Relaxed crystal structures

CrRh2Se4 (C2/m), relaxed in r2SCAN:
{"group": "C2/m", "cell": {"a": 12.884, "b": 3.685, "c": 6.503, "beta": 119.03}, "sites": [["Cr", "2a", 0, 0, 0], ["Rh", "4i", 0.2582, 0, 0.2723], ["Se", "4i", 0.1315, 0, 0.4614], ["Se", "4i", 0.3672, 0, 0.0299]]}

CrRh2Te4 (C2/m), relaxed in r2SCAN:
{"group": "C2/m", "cell": {"a": 13.431, "b": 4.037, "c": 7.032, "beta": 120.96}, "sites": [["Cr", "2a", 0, 0, 0], ["Rh", "4i", 0.2529, 0, 0.2632], ["Te", "4i", 0.1334, 0, 0.4688], ["Te", "4i", 0.3666, 0, 0.0343]]}

CrOs2Ir4 (P63/mmc), relaxed in r2SCAN:
{"group": "P6_3/mmc", "cell": {"a": 2.724, "c": 30.436}, "sites": [["Cr", "2b", 0, 0, 0.25], ["Os", "4e", 0, 0, 0.1086], ["Ir", "4f", "1/3", "2/3", 0.1808], ["Ir", "4f", "1/3", "2/3", 0.0376]]}

CrRh2Ir4 (P-31m), relaxed in r2SCAN:
{"group": "P-31m", "cell": {"a": 4.69, "c": 15.281}, "sites": [["Cr", "1a", 0, 0, 0], ["Cr", "2e", 0, 0, 0.2859], ["Ir", "2c", "1/3", "2/3", 0], ["Ir", "4h", "1/3", "2/3", 0.2863], ["Ir", "6k", 0.3336, 0, 0.1433], ["Rh", "6k", 0.3293, 0, 0.4267]]}

CrRh2Ir4 (C2/m), relaxed in r2SCAN:
{"group": "C2/m", "cell": {"a": 4.674, "b": 8.097, "c": 15.47, "beta": 95.7}, "sites": [["Cr", "2a", 0, 0, 0], ["Ir", "4g", 0, 0.3344, 0], ["Ir", "4i", 0.7152, 0, 0.1427], ["Ir", "8j", 0.7155, 0.3346, 0.1438], ["Cr", "4i", 0.431, 0, 0.2875], ["Ir", "8j", 0.4309, 0.3343, 0.2864], ["Rh", "4i", 0.1454, 0, 0.4264], ["Rh", "8j", 0.1423, 0.3345, 0.4272]]}

CrFe2Pt4 (C2/m), relaxed in r2SCAN:
{"group": "C2/m", "cell": {"a": 9.346, "b": 5.511, "c": 15.767, "beta": 99.65}, "sites": [["Fe", "2a", 0, 0, 0], ["Fe", "2b", 0, 0.5, 0], ["Pt", "4e", 0.25, 0.25, 0], ["Cr", "4i", 0.7167, 0, 0.1423], ["Fe", "4i", 0.2176, 0, 0.1425], ["Pt", "8j", 0.9669, 0.2504, 0.1408], ["Cr", "4i", 0.4331, 0, 0.2826], ["Fe", "4i", 0.9332, 0, 0.2858], ["Pt", "8j", 0.6831, 0.2533, 0.2814], ["Fe", "4i", 0.1504, 0, 0.431], ["Pt", "4i", 0.6494, 0, 0.4292], ["Pt", "8j", 0.3997, 0.2522, 0.4244]]}

CrCo2Pt4 (C2/m), relaxed in r2SCAN:
{"group": "C2/m", "cell": {"a": 9.322, "b": 5.454, "c": 15.698, "beta": 100.22}, "sites": [["Co", "2a", 0, 0, 0], ["Co", "2b", 0, 0.5, 0], ["Pt", "4e", 0.25, 0.25, 0], ["Cr", "4i", 0.7154, 0, 0.1411], ["Co", "4i", 0.2162, 0, 0.1402], ["Pt", "8j", 0.9657, 0.249, 0.1411], ["Cr", "4i", 0.4342, 0, 0.2825], ["Co", "4i", 0.9382, 0, 0.2877], ["Pt", "8j", 0.6856, 0.2518, 0.2803], ["Co", "4i", 0.146, 0, 0.4268], ["Pt", "4i", 0.6483, 0, 0.4284], ["Pt", "8j", 0.3977, 0.2515, 0.4247]]}

CrCo2Pd4 (C2/m), relaxed in r2SCAN:
{"group": "C2/m", "cell": {"a": 9.238, "b": 5.512, "c": 15.594, "beta": 98.99}, "sites": [["Co", "2a", 0, 0, 0], ["Co", "2b", 0, 0.5, 0], ["Pd", "4e", 0.25, 0.25, 0], ["Cr", "4i", 0.7175, 0, 0.1429], ["Co", "4i", 0.2129, 0, 0.1395], ["Pd", "8j", 0.9662, 0.2494, 0.1421], ["Cr", "4i", 0.4387, 0, 0.2858], ["Co", "4i", 0.9419, 0, 0.287], ["Pd", "8j", 0.6882, 0.2535, 0.2821], ["Co", "4i", 0.1462, 0, 0.4254], ["Pd", "4i", 0.6507, 0, 0.4296], ["Pd", "8j", 0.3998, 0.2531, 0.4258]]}

CrFe2Pd4 (C2/m), relaxed in r2SCAN:
{"group": "C2/m", "cell": {"a": 9.296, "b": 5.51, "c": 15.697, "beta": 99.07}, "sites": [["Fe", "2a", 0, 0, 0], ["Fe", "2b", 0, 0.5, 0], ["Pd", "4e", 0.25, 0.25, 0], ["Cr", "4i", 0.7167, 0, 0.143], ["Fe", "4i", 0.2166, 0, 0.1433], ["Pd", "8j", 0.9671, 0.2495, 0.1404], ["Cr", "4i", 0.4292, 0, 0.2823], ["Fe", "4i", 0.9296, 0, 0.2851], ["Pd", "8j", 0.6792, 0.2539, 0.2836], ["Fe", "4i", 0.1501, 0, 0.4316], ["Pd", "4i", 0.6508, 0, 0.4316], ["Pd", "8j", 0.4006, 0.2535, 0.4246]]}

CrFe2Pt4 (P4/mmm), relaxed in r2SCAN:
{"group": "P4/mmm", "cell": {"a": 3.878, "c": 26.518}, "sites": [["Fe", "1a", 0, 0, 0], ["Fe", "1c", 0.5, 0.5, 0], ["Fe", "2g", 0, 0, 0.1396], ["Fe", "2h", 0.5, 0.5, 0.14], ["Cr", "2g", 0, 0, 0.281], ["Fe", "2h", 0.5, 0.5, 0.2812], ["Cr", "2g", 0, 0, 0.4248], ["Pt", "2h", 0.5, 0.5, 0.4259], ["Pt", "4i", 0, 0.5, 0.07], ["Pt", "4i", 0, 0.5, 0.2107], ["Pt", "4i", 0, 0.5, 0.3491], ["Pt", "2e", 0, 0.5, 0.5]]}

CrFe2Pt4 (I4/mmm), relaxed in r2SCAN:
{"group": "I4/mmm", "cell": {"a": 2.785, "c": 25.931}, "sites": [["Cr", "2a", 0, 0, 0], ["Fe", "4e", 0, 0, 0.1434], ["Pt", "4e", 0, 0, 0.4257], ["Pt", "4e", 0, 0, 0.2911]]}
